Relaxed structures: amorphous Sb60S21Te19

A learned potential made each cell by melting and quenching, and DFT then relaxed it at 0 K.

A cell of the glass, with its volume free (21 S, 60 Sb and 19 Te atoms), relaxed in r2SCAN+rVV10:
100
Lattice="14.604 0 0 0 14.604 0 0 0 14.604" pbc="T T T"
Sb 14.345 6.472 0.081
Te 1.78 3.694 0.332
S 13.072 8.586 0.295
Sb 5.692 3.908 0.397
Te 9.803 13.627 0.37
S 6.401 0.526 0.796
Te 2.403 8.093 1.045
Sb 13.459 1.399 1.194
Sb 2.087 12.156 1.154
Sb 11.091 8.141 1.671
Sb 8.86 11.222 1.727
Sb 12.209 13.51 1.707
Sb 5.027 11.36 1.759
Te 9.025 2.382 2.235
Sb 5.833 8.05 2.339
Sb 3.136 2.1 2.366
S 11.11 10.474 2.457
Sb 11.709 3.209 2.644
Sb 14.275 5.174 2.641
Sb 5.424 14.071 2.782
Sb 1.053 10.021 2.85
Sb 2.591 4.934 2.952
S 6.613 5.765 3.232
Sb 1.006 0.274 3.255
S 7.914 9.059 3.427
S 10.163 5.872 4.144
Te 13.417 7.426 4.173
Sb 3.56 10.66 4.245
S 4.54 8.348 4.431
S 5.509 2.265 4.554
Sb 7.552 0.205 4.667
Te 13.858 12.179 4.836
Te 9.14 12.378 4.848
S 2.734 13.677 4.902
Sb 6.829 10.692 4.985
Sb 14.076 2.125 5.078
Sb 8.056 6.639 5.075
S 11.775 0.721 5.346
Sb 10.269 2.82 5.575
Te 1.817 4.197 5.681
Sb 5.491 4.351 5.855
S 11.167 9.4 5.987
Sb 1.524 7.078 6.143
Sb 11.588 6.497 6.204
S 12.237 4.039 6.502
Sb 4.206 0.954 6.576
S 7.836 4.619 6.587
S 6.166 14.061 6.591
Sb 13.614 9.821 6.662
Sb 1.255 12.83 6.724
S 0.433 1.044 7.102
Te 2.385 10.159 7.218
Sb 7.228 9.085 7.328
Sb 11.356 14.332 7.689
Te 3.969 6.729 7.779
Sb 9.776 10.379 7.839
Te 9.26 1.628 8.067
S 5.172 3.017 8.051
Te 14.161 7.097 8.213
Sb 5.414 11.091 8.504
Sb 3.165 4.264 8.909
Sb 12.81 11.466 8.916
Sb 13.546 1.053 9.147
Te 3.663 14.043 9.177
Sb 13.806 4.013 9.263
S 10.026 8.57 9.474
Te 7.733 12.488 9.594
Sb 11.015 4.702 9.789
Sb 6.261 7.155 10.054
Sb 2.262 8.454 10.146
Sb 0.671 12.041 10.35
Sb 5.986 0.095 10.618
Te 7.614 4.062 10.725
Sb 12.14 9.247 10.668
Sb 4.936 9.525 10.937
Sb 10.965 2.06 10.971
Sb 2.081 1.9 11.125
Te 10.983 13.432 11.098
Sb 4.441 5.302 11.378
Sb 8.072 10.582 11.827
S 2.423 6.643 11.884
Sb 0.313 4.097 11.952
Te 11.089 6.357 12.085
Sb 0.601 9.789 12.139
Sb 13.848 13.957 12.058
Sb 8.429 1.929 12.398
Sb 7.852 6.296 12.525
Sb 4.93 12.776 12.523
Sb 4.69 2.389 12.611
Sb 10.854 11.058 12.635
S 1.716 0.132 12.768
Sb 12.812 2.587 13.178
S 7.177 12.269 13.421
Sb 2.979 10.208 13.815
S 5.585 6.088 13.908
Te 13.796 12.178 14.33
Sb 4.079 0.239 14.41
Sb 8.603 3.913 14.533
Sb 11.673 4.864 14.543
Te 8.819 8.816 14.495

A cell of the glass, with its volume free (21 S, 60 Sb and 19 Te atoms), relaxed in r2SCAN+rVV10:
100
Lattice="14.6611 0 0 0 14.6611 0 0 0 14.6611" pbc="T T T"
S 0.167 3.597 0.237
S 13.67 9.043 0.281
Sb 4.654 13.448 0.385
S 9.183 5.178 0.482
Sb 12.138 10.952 0.546
S 5.652 4.328 0.644
Sb 4.714 9.375 0.641
Sb 7.938 1.481 0.703
Sb 12.809 4.917 0.828
Sb 9.87 13.987 1.067
Sb 14.176 14.226 1.163
Te 6.893 7.923 1.769
Sb 8.163 11.755 1.903
Te 0.838 11.882 1.994
Sb 14.48 6.799 2.284
Te 3.088 1.602 2.504
Sb 8.883 3.311 2.837
Sb 0.344 1.599 3.108
Sb 2.369 8.958 3.149
Te 11.689 3.929 3.25
Sb 3.784 6.418 3.212
Te 6.379 13.498 3.259
Te 10.355 8.186 3.358
S 4.349 10.471 3.357
Sb 11.545 0.632 3.774
Sb 1.391 4.967 3.993
S 9.226 1.194 4.221
Te 11.357 12.475 4.15
Sb 2.381 13.091 4.176
Sb 6.056 2.765 4.54
Sb 12.752 7.173 4.547
Sb 13.793 9.842 4.694
Sb 6.208 9.425 4.806
S 0.506 14.572 4.887
Sb 3.253 2.579 5.21
Sb 9.63 9.846 5.54
Sb 7.001 5.294 5.646
Sb 7.668 13.224 5.734
Sb 4.695 7.034 5.838
Sb 1.632 9.259 5.988
S 1.638 11.787 6.113
S 12.248 0.92 6.264
Te 0.831 6.195 6.459
S 10.259 3.818 6.553
Sb 12.683 4.459 6.687
Te 3.809 0.153 6.768
Te 5.641 11.415 6.75
Sb 12.488 12.863 6.763
Sb 6.513 1.042 6.893
S 8.24 8.226 6.9
Te 12.196 9.851 7.084
Sb 10.066 1.241 7.525
Sb 3.544 4.642 7.746
Te 6.419 4.403 8.269
Sb 0.564 0.309 8.441
S 12 6.112 8.458
Te 10.33 13.134 8.607
S 13.52 3.046 8.652
Sb 8.03 9.936 8.726
Sb 9.836 4.908 8.922
Sb 3.199 9.956 9.021
S 4.807 7.796 9.177
Sb 2.804 2.114 9.367
Te 1.463 12.54 9.764
S 1.278 8.703 9.878
Sb 10.423 8.843 9.889
Sb 10.897 2.358 10.04
Sb 14.286 5.011 10.008
Sb 5.657 13.148 9.962
Sb 13.161 12.357 10.148
S 13.497 0.153 10.258
Te 8.032 1.643 10.319
Sb 3.227 6 10.332
Sb 6.494 8.63 10.806
S 1.605 3.635 11.038
Te 5.4 4.518 11.425
S 13.124 8.747 11.435
Sb 4.686 10.858 11.38
Sb 3.542 14.55 11.367
Te 9.715 6.619 11.486
Te 9.569 10.845 11.723
S 12.765 4.526 11.87
Sb 7.562 14.029 11.972
Sb 0.748 9.012 12.341
Sb 13.95 2.507 12.767
S 0.791 6.595 12.846
Sb 10.847 14.176 12.995
Sb 13.264 12.613 13.151
Sb 5.544 0.925 13.288
S 4.377 7.727 13.301
Sb 2.541 12.583 13.289
Sb 12.05 7.622 13.37
Sb 9.251 3.281 13.462
Sb 3.841 3.772 13.683
Te 1.526 0.494 14.077
Sb 9.877 9.457 14.136
Sb 6.984 6.105 14.215
Sb 6.518 11.416 14.191
Sb 11.639 1.913 14.422
Sb 2.657 6.355 14.447

A cell of the glass, with its volume free (21 S, 60 Sb and 19 Te atoms), relaxed in r2SCAN+rVV10:
100
Lattice="14.5559 0 0 0 14.5559 0 0 0 14.5559" pbc="T T T"
S 1.216 2.304 0.079
Sb 5.564 1.741 0.2
Sb 7.295 11.984 0.711
Sb 0.571 12.589 0.741
Sb 11.15 8.291 0.773
Sb 11.18 13.273 0.811
S 9.631 0.613 1.348
Sb 13.57 2.826 1.33
Sb 2.573 4.343 1.361
S 6.093 5.211 2.068
S 8.208 8.212 2.206
Te 9.622 11.403 2.248
Sb 8.687 4.526 2.337
Sb 6.757 14.366 2.297
S 0.37 4.736 2.433
Sb 5.723 7.727 2.356
Sb 5.155 11.019 2.459
S 14.373 0.893 2.722
S 3.221 6.568 2.689
Sb 1.302 8.167 2.715
Te 13.236 10.578 2.719
S 3.133 2.59 3.149
Te 11.891 6.899 3.171
Te 4.163 13.586 3.257
Te 11.386 3.476 3.513
Sb 0.974 11.987 3.577
Sb 10.222 0.959 3.8
S 2.447 9.992 3.94
Sb 8.959 6.804 4.166
Sb 12.889 14.206 4.288
Te 7.404 2.676 4.378
Sb 5.192 4.552 4.386
Sb 1.258 3.003 4.731
Sb 6.715 10.675 4.888
Sb 8.029 13.231 4.856
Sb 0.456 6.716 5.22
Sb 12.6 8.916 5.177
Sb 9.765 9.615 5.508
Te 6.294 6.94 5.566
S 2.223 5.043 5.818
Sb 10.833 12.292 6.238
Te 2.571 0.943 6.335
Sb 6.267 0.396 6.365
S 13.161 0.919 6.399
Sb 10.19 4.598 6.413
S 13.2 11.415 6.434
Sb 13.078 4.629 6.742
Sb 4.45 11.237 6.676
Sb 10.124 1.764 7.269
Te 4.732 3.217 7.509
Te 0.994 8.158 7.641
Sb 1.692 12.339 7.842
Sb 12.643 7.27 7.868
S 7.911 11.673 7.929
S 4.752 9.157 8.016
Sb 0.48 0.457 8.12
S 7.909 1.153 8.144
Sb 8.584 8.688 8.05
Sb 6.748 4.934 8.497
Sb 5.865 12.952 8.523
Te 9.924 6.213 8.788
Sb 13.901 10.941 8.761
Sb 10.027 12.583 9.053
Sb 13.85 3.413 9.312
Sb 10.963 9.809 9.325
Sb 2.962 5.211 9.388
S 12.861 13.075 9.685
Sb 11.479 1.825 9.909
S 5.159 6.274 9.942
Sb 4.794 1.667 10.053
Sb 4.514 9.423 10.445
Sb 2.962 11.91 10.495
Sb 7.246 3.062 10.666
Sb 13.371 6.123 10.683
Sb 1.481 7.258 10.858
Te 7.081 10.45 11.156
S 10.7 3.71 11.328
Te 3.089 3.438 11.604
Sb 1.429 14.514 11.568
Sb 0.666 10.434 11.653
Sb 8.93 0.445 11.75
Te 11.695 9.022 11.833
Sb 13.637 12.902 12.106
Sb 8.63 6.559 12.26
Sb 0.075 2.445 12.366
Te 6.156 14.513 12.652
Sb 6.37 4.783 12.819
Te 10.029 12.578 12.857
S 12.6 1.155 13.408
Sb 10.387 2.422 13.462
Sb 7.708 9.026 13.539
Sb 13.486 5.597 13.607
Te 1.775 6.362 13.554
Te 4.097 11.753 13.629
Te 5.117 8.132 14.084
Sb 2.735 14.192 14.246
S 7.573 3.154 14.344
Sb 10.324 5.696 14.377
S 13.439 7.959 14.406
Sb 1.825 10.166 14.351

A cell of the glass, with its volume free (21 S, 60 Sb and 19 Te atoms), relaxed in r2SCAN+rVV10:
100
Lattice="14.7034 0 0 0 14.7034 0 0 0 14.7034" pbc="T T T"
Sb 4.863 12.154 0.094
Sb 5.657 1.083 0.427
Sb 5.41 5.981 0.528
S 13.705 9.138 0.485
Sb 0.881 7.541 0.701
S 8.783 5.708 0.927
Sb 11.281 12.438 0.889
Te 2.944 4.793 1.332
Sb 11.188 6.307 1.412
Sb 14.612 12.079 1.74
Te 3.221 0.451 1.846
S 6.194 3.107 1.76
Sb 6.619 13.563 1.952
Sb 8.69 3.005 2.11
Sb 14.432 4.167 2.075
S 14.175 6.597 2.537
Sb 2.776 11.864 2.632
Te 2.602 8.815 2.735
S 5.791 6.764 2.808
Sb 10.817 10.348 2.896
Te 11.79 3.964 3.003
S 8.293 10.147 3.055
Sb 8.225 6.716 3.274
S 13.816 10.375 3.393
Sb 11.578 0.11 3.548
Te 14.375 14.281 3.487
S 8.486 0.964 3.667
S 8.611 4.426 4.171
S 5.236 10.651 4.391
Sb 3.185 1.411 4.566
Sb 5.141 3.581 4.707
Sb 7.478 11.785 4.72
S 2.068 12.484 4.916
Sb 0.884 8.206 4.98
Sb 10.836 12.348 4.994
S 14.194 2.574 5.149
Te 2.116 5.62 5.14
Te 11.257 7.669 5.466
Sb 7.264 1.789 5.645
Sb 13.605 11.643 5.551
Te 5.191 14.533 5.776
S 7.54 7.116 5.974
Sb 12.088 1.6 6.086
Sb 5.039 7.778 6.128
Sb 3.853 11.433 6.281
S 2.532 9.256 6.619
Sb 0.129 4.345 6.767
Sb 10.923 5.321 7.002
Sb 8.437 10.455 7.134
Sb 7.968 5.134 7.389
Sb 12.414 9.432 7.362
Te 13.632 14.358 7.52
Sb 4.669 3.488 7.611
S 14.156 7.697 7.701
Te 2.024 2.472 7.773
Te 9.574 0.057 8.001
Te 5.935 9.563 8.2
Sb 4.115 6.188 8.363
Sb 7.441 12.893 8.394
Sb 11.531 12.953 8.981
Te 3.118 13.922 9.115
Sb 13.06 3.17 9.469
Sb 6.695 6.413 9.662
Te 10.112 8.643 9.726
Sb 2.339 9.989 9.729
Sb 11.631 5.934 9.776
Sb 0.91 7.365 9.784
Te 14.525 11.217 9.835
Sb 6.558 1.781 10.065
S 9.64 4.483 10.316
Sb 0.59 14.05 10.508
Sb 8.858 12.19 10.807
Sb 0.653 2.435 10.922
Sb 11.017 1.873 10.998
Sb 4.068 0.869 11.223
Sb 2.919 4.311 11.302
Sb 6.159 4.253 11.568
Te 12.221 14.026 11.562
Sb 6.824 10.272 11.696
Te 13.703 7.856 11.798
Sb 8.579 7.973 11.907
Sb 5.321 13.123 12.129
Sb 4.326 7.996 12.172
S 2.888 9.991 12.175
Sb 7.802 14.557 12.164
S 2.313 6.515 12.273
Sb 8.804 4.847 12.679
Sb 14.207 10.339 13.036
Sb 11.35 11.072 13.011
Te 1.373 13.855 13.274
Sb 11.983 5.209 13.532
S 8.954 2.556 13.723
Sb 0.296 1.814 13.762
Sb 11.425 2.35 13.854
Sb 3 2.898 13.865
Te 10.237 8.745 14.136
S 14.315 4.762 14.327
S 4.499 8.23 14.602
Sb 7.145 10.36 14.572
Sb 8.594 12.859 14.692

A cell of the glass, with its volume free (21 S, 60 Sb and 19 Te atoms), relaxed in r2SCAN+rVV10:
100
Lattice="14.5987 0 0 0 14.5987 0 0 0 14.5987" pbc="T T T"
S 10.041 9.179 0.127
S 6.52 10.345 0.196
Sb 2.094 3.306 0.442
Sb 6.308 12.864 0.568
Sb 13.739 9.448 0.736
Sb 1.971 10.13 0.797
Sb 4.796 4.122 0.939
S 0.228 14.122 1.261
S 6.589 0.926 1.427
Te 9.046 12.925 1.467
Sb 2.429 12.968 1.68
Sb 10.099 2.04 1.796
Sb 0.715 5.462 1.838
Te 6.779 7.117 1.848
Te 12.582 3.439 2.137
Sb 3.312 6.724 2.236
Sb 7.91 9.725 2.195
Sb 13.265 12.42 2.624
Sb 10.782 6.843 2.852
S 5.264 12.565 2.857
Sb 0.657 1.341 3.209
S 3.112 0.821 3.327
Sb 5.349 2.671 3.388
Sb 13.286 8.277 3.448
Te 2.436 9.166 3.442
Te 8.104 3.818 3.856
Te 11.934 14.518 3.941
Sb 5.805 10.483 4.093
Sb 1.114 12.081 4.261
Sb 1.16 4.121 4.365
Te 11.33 10.632 4.37
Sb 11.585 4.629 4.547
Sb 3.888 5.023 4.624
Sb 7.018 6.311 4.604
Sb 9.498 12.883 4.706
Te 9.279 8.033 4.984
Sb 3.686 13.779 5.279
Sb 13.953 6.131 5.465
S 7.216 11.742 5.724
Sb 0.067 14.479 5.747
Te 6.024 0.647 6.249
Sb 13.947 10.244 6.269
Sb 2.458 7.268 6.691
Sb 5.053 8.551 6.689
S 10.526 1.407 6.812
S 2.262 0.246 6.924
Sb 8.284 2.848 7.065
S 9.926 12.855 7.176
Sb 4.486 2.92 7.308
S 6.263 4.601 7.328
S 9.762 4.817 7.523
Te 3.965 11.023 7.544
Sb 12.342 8.18 7.615
Sb 8.879 10.649 7.598
Sb 12.76 12.444 7.851
Sb 1.548 9.558 8.227
Te 14.246 2.036 8.344
Sb 11.464 2.063 8.923
Te 2.607 5.458 8.941
Sb 14.342 5.255 8.979
S 8.083 7.759 9.08
Sb 5.659 7.261 9.214
S 14.114 7.806 9.317
Te 0.669 12.609 9.35
Sb 5.041 14.061 9.277
Te 11.404 10.329 9.389
Sb 7.902 14.065 9.45
S 7.889 2.299 9.555
S 7.629 11.406 9.559
Sb 8.887 5.495 9.697
Sb 5.274 2.225 10.046
S 11.191 6.317 10.054
S 11.712 14.441 10.132
Sb 5.137 9.569 10.841
Sb 14.047 0.214 10.993
Sb 2.418 8.715 11.139
Te 2.421 1.842 11.216
S 14.455 4.933 11.483
Sb 14.187 10.978 11.471
Sb 9.695 11.789 11.827
Te 4.66 12.971 11.945
Sb 12.25 3.796 11.967
Te 5.564 5.162 11.999
Sb 11.188 7.651 12.151
Sb 9.748 1.594 12.397
S 1.879 10.801 12.391
Sb 7.752 13.982 12.357
Sb 2.655 4.734 12.491
Sb 8.684 9.13 12.647
S 13.625 12.924 12.778
Sb 5.661 7.799 13.128
Sb 3.309 0.4 13.472
Te 14.294 7.443 13.494
Te 13.596 1.96 13.683
Sb 2.76 7.393 13.841
Sb 5.839 1.926 13.924
Sb 11.257 5.462 14.137
Sb 8.89 3.678 14.252
Sb 11.322 0.312 14.422
Sb 10.986 11.541 14.486

A cell of the glass, with its volume free (21 S, 60 Sb and 19 Te atoms), relaxed in r2SCAN+rVV10:
100
Lattice="14.5435 0 0 0 14.5435 0 0 0 14.5435" pbc="T T T"
Te 11.485 1.9 0.182
Sb 0.023 2.126 0.242
Sb 7.536 5.592 0.277
Sb 0.799 5.987 0.662
S 1.309 12.253 0.702
Te 4.696 5.034 0.82
Sb 5.351 12.18 0.991
Sb 12.774 11.268 1.274
S 1.498 3.762 1.425
Sb 11.174 7.361 1.53
Te 7.506 8.409 1.632
S 12.488 5.285 1.732
Sb 1.452 9.627 1.743
Sb 5.021 0.57 1.765
S 10.433 10.745 1.891
Sb 7.624 1.805 2.188
Sb 4.635 7.75 2.217
Sb 10.57 3.778 2.296
Sb 9.69 13.09 2.334
Te 13.613 0.246 2.438
S 1.861 7.184 2.596
Sb 1.945 14.524 2.675
Te 3.918 10.608 3.039
Te 7.042 4.408 3.268
Te 7.529 11.804 3.587
Te 12.926 8.504 3.894
Sb 4.12 3.022 3.972
S 1.927 1.938 4.273
Sb 12.149 2.156 4.305
Sb 14.146 4.259 4.386
Te 9.771 5.838 4.443
S 0.405 11.571 4.397
S 8.02 0.877 4.606
S 3.145 5.07 4.921
Sb 5.133 6.587 4.91
Sb 10.609 10.035 4.889
Sb 12.253 12.575 5.056
Sb 6.103 13.954 5.143
Sb 1.79 13.379 5.333
Sb 12.358 6.233 5.581
Te 7.597 8.589 5.631
S 3.689 8.238 6.094
Sb 0.569 9.687 6.133
S 10.261 13.584 6.265
Sb 14.016 0.362 6.425
Sb 7.623 2.854 6.461
Te 4.848 1.97 6.576
Sb 5.348 10.012 6.667
Te 10.74 3.274 6.777
Sb 0.623 3.049 6.856
S 11.014 9.514 7.261
Te 0.696 6.596 7.432
Sb 12.971 10.98 7.557
Sb 7.474 13.081 7.584
Sb 11.092 0.636 7.915
Sb 8.839 7.112 7.895
Sb 2.326 11.29 7.876
Te 6.597 5.285 8.104
S 5.264 13.053 8.713
Sb 8.202 1.127 8.837
Sb 12.761 6.261 8.858
Sb 13.255 3.394 8.983
Sb 0.319 13.228 9.072
Sb 5.592 8.562 9.167
S 8.038 8.912 9.423
S 13.541 9.256 9.609
Sb 5.213 0.753 9.762
Sb 2.061 6.542 9.97
S 11.082 11.919 9.979
Sb 2.16 0.774 10.155
S 10.049 5.825 10.232
Sb 1.865 9.605 10.195
Sb 1.204 3.574 10.504
Sb 7.257 4.144 10.785
Sb 8.728 12.06 10.762
Te 4.598 10.468 10.979
Sb 12.05 0.468 11.093
S 4.942 3.418 11.08
Sb 14.1 6.894 11.37
Sb 12.398 10.456 11.495
Sb 0.432 11.926 11.643
Sb 9.203 0.14 11.926
Sb 9.586 7.479 11.917
S 5.796 14.438 12.042
Sb 11.407 3.146 12.141
Te 6.753 6.794 12.222
Sb 14.017 4.213 12.68
Sb 2.288 0.667 12.987
Sb 13.702 13.991 13.21
Sb 3.005 6.272 13.315
Sb 5.074 1.92 13.402
Sb 8.997 10.803 13.375
Sb 3.056 12.453 13.526
Te 7.932 2.865 13.71
Te 2.766 9.039 13.8
S 10.215 6.073 13.868
Sb 6.361 9.667 13.853
S 11.842 12.465 13.887
Sb 8.159 13.341 14.394
Te 13.155 8.771 14.454
